Relaxed structures: F-43m CuI(111)A on R-3m Bi2Se3(0001)

4 cells of CuI(111)A on 4 of Bi2Se3(0001), with [1-10] along [1-210]; the film is strained by −2.0% and −2.0% in the plane and +1.8% along its normal. The learned potential PET-MAD placed the film on the substrate, for up to three pairs of terminations. DFT then relaxed up to 6 Å on each side of the interface, with the rest of the substrate held and the rest of the film rigid, and the same atoms of each slab alone.

The interface (24 Bi, 28 Cu, 28 I and 36 Se atoms), relaxed in r2SCAN+rVV10:
116
Lattice="8.2951 0 0 -4.1476 7.1838 0 0 0 64.8" pbc="T T F"
Se 0.008 0.007 6.528
Se 4.156 0.007 6.528
Se -2.066 3.599 6.528
Se 2.082 3.599 6.528
Bi 2.08 1.204 8.067
Bi 6.228 1.204 8.067
Bi 0.006 4.795 8.067
Bi 4.154 4.795 8.067
Se 0.005 2.398 10.004
Se 4.153 2.398 10.004
Se -2.069 5.99 10.004
Se 2.079 5.99 10.004
Bi 0 0 11.923
Bi 4.148 0 11.923
Bi -2.074 3.592 11.923
Bi 2.074 3.592 11.923
Se 2.074 1.197 13.481
Se 6.221 1.197 13.481
Se 0 4.789 13.481
Se 4.148 4.789 13.481
Se 0 2.395 16.228
Se 4.148 2.395 16.228
Se -2.074 5.986 16.228
Se 2.074 5.986 16.228
Bi 0 0 17.787
Bi 4.148 0 17.787
Bi -2.074 3.592 17.787
Bi 2.074 3.592 17.787
Se 2.074 1.197 19.722
Se 6.221 1.197 19.722
Se 0 4.789 19.722
Se 4.148 4.789 19.722
Bi 0 2.395 21.658
Bi 4.148 2.395 21.658
Bi -2.074 5.986 21.658
Bi 2.074 5.986 21.658
Se 0 0 23.216
Se 4.148 0 23.216
Se -2.074 3.592 23.216
Se 2.074 3.592 23.216
Se 2.074 1.197 25.963
Se 6.221 1.197 25.963
Se 0 4.789 25.963
Se 4.148 4.789 25.963
Bi 0 2.395 27.522
Bi 4.148 2.395 27.522
Bi -2.074 5.986 27.522
Bi 2.074 5.986 27.522
Se 4.141 0.001 29.451
Se 2.068 3.594 29.472
Se 6.211 3.595 29.473
Se 4.14 7.182 29.473
Bi 2.041 1.211 31.377
Bi 6.232 1.211 31.379
Bi -0.011 4.764 31.378
Bi 4.136 4.789 31.391
Se -0.013 2.397 32.944
Se 4.134 2.39 32.963
Se -2.082 5.99 32.962
Se 2.056 5.99 32.962
Cu 4.143 2.302 35.352
Cu -2.009 6.018 35.352
Cu 2.007 6.014 35.351
I 6.323 1.248 36.12
I 1.955 1.254 36.119
I -0.003 4.661 36.12
I 4.144 4.778 36.168
Cu 2.083 1.174 38.66
Cu 6.208 1.175 38.662
Cu -0.002 4.786 38.662
Cu 4.146 4.772 38.739
I 2.06 3.572 39.64
I 6.227 3.572 39.641
I -0.005 7.17 39.633
I 4.143 7.179 39.641
Cu 2.073 3.572 42.202
Cu 6.221 3.572 42.202
Cu -0.001 7.164 42.202
Cu 4.147 7.164 42.202
I 0 2.375 43.148
I 4.147 2.375 43.148
I -2.074 5.967 43.148
I 2.073 5.967 43.148
Cu 0 2.375 45.721
Cu 4.147 2.375 45.721
Cu -2.074 5.967 45.721
Cu 2.073 5.967 45.721
I 2.073 1.178 46.666
I 6.221 1.178 46.666
I 0 4.769 46.666
I 4.147 4.769 46.666
Cu 2.073 1.177 49.24
Cu 6.221 1.177 49.24
Cu 0 4.769 49.24
Cu 4.147 4.769 49.24
I 2.073 3.572 50.185
I 6.221 3.572 50.185
I 0 7.164 50.185
I 4.147 7.164 50.185
Cu 2.073 3.572 52.759
Cu 6.221 3.572 52.759
Cu -0.001 7.164 52.759
Cu 4.147 7.164 52.759
I -2.075 5.967 53.521
I -0.005 2.373 53.734
I 4.149 2.373 53.734
I 2.072 5.971 53.733
Cu -2.107 5.996 55.963
Cu -0.091 2.324 56.333
Cu 4.24 2.318 56.334
Cu 2.067 6.078 56.331
I 2.072 1.191 57.27
I 0.011 4.766 57.271
I 4.133 4.764 57.263
I 6.222 1.179 57.427
Cu -2.068 5.953 58.263

The strained slab of F-43m CuI(111)A alone (28 Cu and 28 I atoms), relaxed in r2SCAN+rVV10:
56
Lattice="8.2951 0 0 -4.1476 7.1838 0 0 0 35.84" pbc="T T F"
I 1.482 1.526 6.793
I 3.595 5.094 6.837
I 5.809 1.549 6.884
I -0.516 4.942 6.88
Cu 3.631 2.625 7.616
Cu -2.537 6.296 7.585
Cu 1.455 6.33 7.666
Cu 2.088 1.165 9.246
Cu 4.269 4.695 9.295
Cu 6.216 1.072 9.36
Cu 0.09 4.829 9.358
I 4.09 0.013 10.442
I -2.018 3.541 10.423
I 2.094 3.578 10.409
I 4.151 7.14 10.409
Cu 2.071 3.566 12.989
Cu 6.219 3.566 12.989
Cu -0.003 7.157 12.989
Cu 4.145 7.157 12.989
I -0.003 2.368 13.934
I 4.145 2.368 13.934
I -2.076 5.96 13.934
I 2.071 5.96 13.934
Cu -0.003 2.368 16.508
Cu 4.145 2.368 16.508
Cu -2.077 5.96 16.508
Cu 2.071 5.96 16.508
I 2.071 1.171 17.453
I 6.219 1.171 17.453
I -0.003 4.763 17.453
I 4.145 4.763 17.453
Cu 2.071 1.171 20.027
Cu 6.219 1.171 20.027
Cu -0.003 4.763 20.027
Cu 4.145 4.763 20.027
I 2.071 3.566 20.972
I 6.219 3.566 20.972
I -0.003 7.158 20.972
I 4.145 7.158 20.972
Cu 2.071 3.566 23.546
Cu 6.219 3.566 23.546
Cu -0.003 7.157 23.546
Cu 4.145 7.157 23.546
I -2.077 5.961 24.307
I -0.007 2.367 24.521
I 4.147 2.367 24.521
I 2.07 5.965 24.52
Cu -2.109 5.989 26.75
Cu -0.093 2.318 27.119
Cu 4.238 2.311 27.121
Cu 2.064 6.072 27.117
I 4.131 4.757 28.05
I 2.07 1.185 28.056
I 0.009 4.76 28.058
I 6.219 1.173 28.214
Cu -2.07 5.946 29.049

The interface (24 Bi, 28 Cu, 28 I and 36 Se atoms), relaxed in r2SCAN+rVV10:
116
Lattice="8.2951 0 0 -4.1476 7.1838 0 0 0 67.2" pbc="T T F"
Se 0.008 0.007 6.658
Se 4.156 0.007 6.658
Se -2.066 3.599 6.658
Se 2.082 3.599 6.658
Bi 2.08 1.204 8.197
Bi 6.228 1.204 8.197
Bi 0.006 4.795 8.197
Bi 4.154 4.795 8.197
Se 0.005 2.398 10.133
Se 4.153 2.398 10.133
Se -2.069 5.99 10.133
Se 2.079 5.99 10.133
Bi 0 0 12.052
Bi 4.148 0 12.052
Bi -2.074 3.592 12.052
Bi 2.074 3.592 12.052
Se 2.074 1.197 13.611
Se 6.221 1.197 13.611
Se 0 4.789 13.611
Se 4.148 4.789 13.611
Se 0 2.395 16.357
Se 4.148 2.395 16.357
Se -2.074 5.986 16.357
Se 2.074 5.986 16.357
Bi 0 0 17.916
Bi 4.148 0 17.916
Bi -2.074 3.592 17.916
Bi 2.074 3.592 17.916
Se 2.074 1.197 19.852
Se 6.221 1.197 19.852
Se 0 4.789 19.852
Se 4.148 4.789 19.852
Bi 0 2.395 21.787
Bi 4.148 2.395 21.787
Bi -2.074 5.986 21.787
Bi 2.074 5.986 21.787
Se 0 0 23.346
Se 4.148 0 23.346
Se -2.074 3.592 23.346
Se 2.074 3.592 23.346
Se 2.074 1.197 26.093
Se 6.221 1.197 26.093
Se 0 4.789 26.093
Se 4.148 4.789 26.093
Bi 0 2.395 27.651
Bi 4.148 2.395 27.651
Bi -2.074 5.986 27.651
Bi 2.074 5.986 27.651
Se 2.066 3.613 29.577
Se 6.211 3.596 29.598
Se 0.005 7.179 29.575
Se 4.12 7.176 29.576
Bi 2.066 1.202 31.476
Bi 6.212 1.199 31.529
Bi -0.009 4.793 31.526
Bi 4.137 4.792 31.53
Se 0.013 2.387 33.057
Se 4.104 2.382 33.057
Se -2.085 6.023 33.056
Se 2.06 5.992 33.088
I 6.203 3.601 35.889
Cu 5.67 3.226 38.217
I 3.617 2.012 39.139
I -0.544 1.989 39.216
I 1.52 5.604 39.151
I -2.619 5.661 39.205
Cu 1.543 3.197 40.101
Cu -0.526 6.817 40.207
Cu 3.587 6.785 40.227
Cu -0.477 2.081 41.73
Cu 3.539 2.063 41.674
Cu 1.536 5.725 41.706
Cu -2.614 5.777 41.721
I 1.531 0.917 42.834
I 5.679 0.917 42.834
I -0.542 4.509 42.834
I 3.605 4.509 42.834
Cu 1.531 0.917 45.407
Cu 5.679 0.917 45.407
Cu -0.542 4.509 45.407
Cu 3.605 4.509 45.407
I 1.531 3.311 46.352
I 5.679 3.311 46.352
I -0.542 6.903 46.352
I 3.605 6.903 46.352
Cu 1.531 3.311 48.926
Cu 5.679 3.311 48.926
Cu -0.542 6.903 48.926
Cu 3.605 6.903 48.926
I -0.542 2.114 49.871
I 3.605 2.114 49.871
I -2.616 5.706 49.871
I 1.531 5.706 49.871
Cu -0.542 2.114 52.445
Cu 3.605 2.114 52.445
Cu -2.616 5.706 52.445
Cu 1.531 5.706 52.445
I 1.531 0.917 53.39
I 5.679 0.917 53.39
I -0.542 4.509 53.39
I 3.605 4.509 53.39
Cu 5.686 0.914 55.987
Cu 1.536 0.956 55.957
Cu -0.502 4.488 55.958
Cu 3.578 4.484 55.958
I 1.535 3.31 56.924
I 5.685 3.332 56.872
I -0.559 6.893 56.872
I 3.629 6.888 56.87
Cu 6.98 0.145 59.248
Cu 5.695 2.413 59.25
Cu 4.377 0.167 59.251
Cu 1.539 3.306 59.487
I -0.47 2.123 60.577
I 3.561 2.156 60.58
I 1.519 5.635 60.582

The strained slab of F-43m CuI(111)A alone (28 Cu and 28 I atoms), relaxed in r2SCAN+rVV10:
56
Lattice="8.2951 0 0 -4.1476 7.1838 0 0 0 38.4" pbc="T T F"
I 5.415 3.457 6.788
Cu 5.108 3.617 9.172
I -1.071 2.401 10.192
I 0.948 6.024 10.202
I 3.079 2.444 10.315
I -3.184 5.966 10.316
Cu 3.038 0.025 11.189
Cu 7.175 0.027 11.159
Cu 0.962 3.63 11.156
Cu -0.511 2.077 12.679
Cu 1.558 5.67 12.711
Cu 3.599 2.041 12.78
Cu -2.575 5.715 12.78
I 1.513 0.906 13.858
I 5.66 0.906 13.858
I -0.561 4.498 13.858
I 3.587 4.498 13.858
Cu 1.513 0.906 16.431
Cu 5.66 0.906 16.431
Cu -0.561 4.498 16.431
Cu 3.586 4.498 16.431
I 1.513 3.3 17.377
I 5.66 3.3 17.377
I -0.561 6.892 17.377
I 3.587 6.892 17.377
Cu 1.513 3.3 19.95
Cu 5.66 3.3 19.95
Cu -0.561 6.892 19.95
Cu 3.586 6.892 19.95
I -0.561 2.103 20.896
I 3.587 2.103 20.896
I -2.635 5.695 20.896
I 1.513 5.695 20.896
Cu -0.561 2.103 23.469
Cu 3.586 2.103 23.469
Cu -2.635 5.695 23.469
Cu 1.513 5.695 23.469
I 1.513 0.906 24.414
I 5.66 0.906 24.414
I -0.561 4.498 24.414
I 3.587 4.498 24.414
Cu 1.517 0.945 26.982
Cu 5.667 0.903 27.011
Cu -0.52 4.477 26.982
Cu 3.559 4.473 26.983
I 1.516 3.3 27.949
I 5.666 3.321 27.896
I -0.577 6.882 27.896
I 3.61 6.877 27.894
Cu 6.962 0.134 30.272
Cu 4.358 0.156 30.276
Cu 5.676 2.402 30.274
Cu 1.521 3.295 30.511
I -0.489 2.112 31.601
I 3.542 2.145 31.604
I 1.501 5.625 31.606
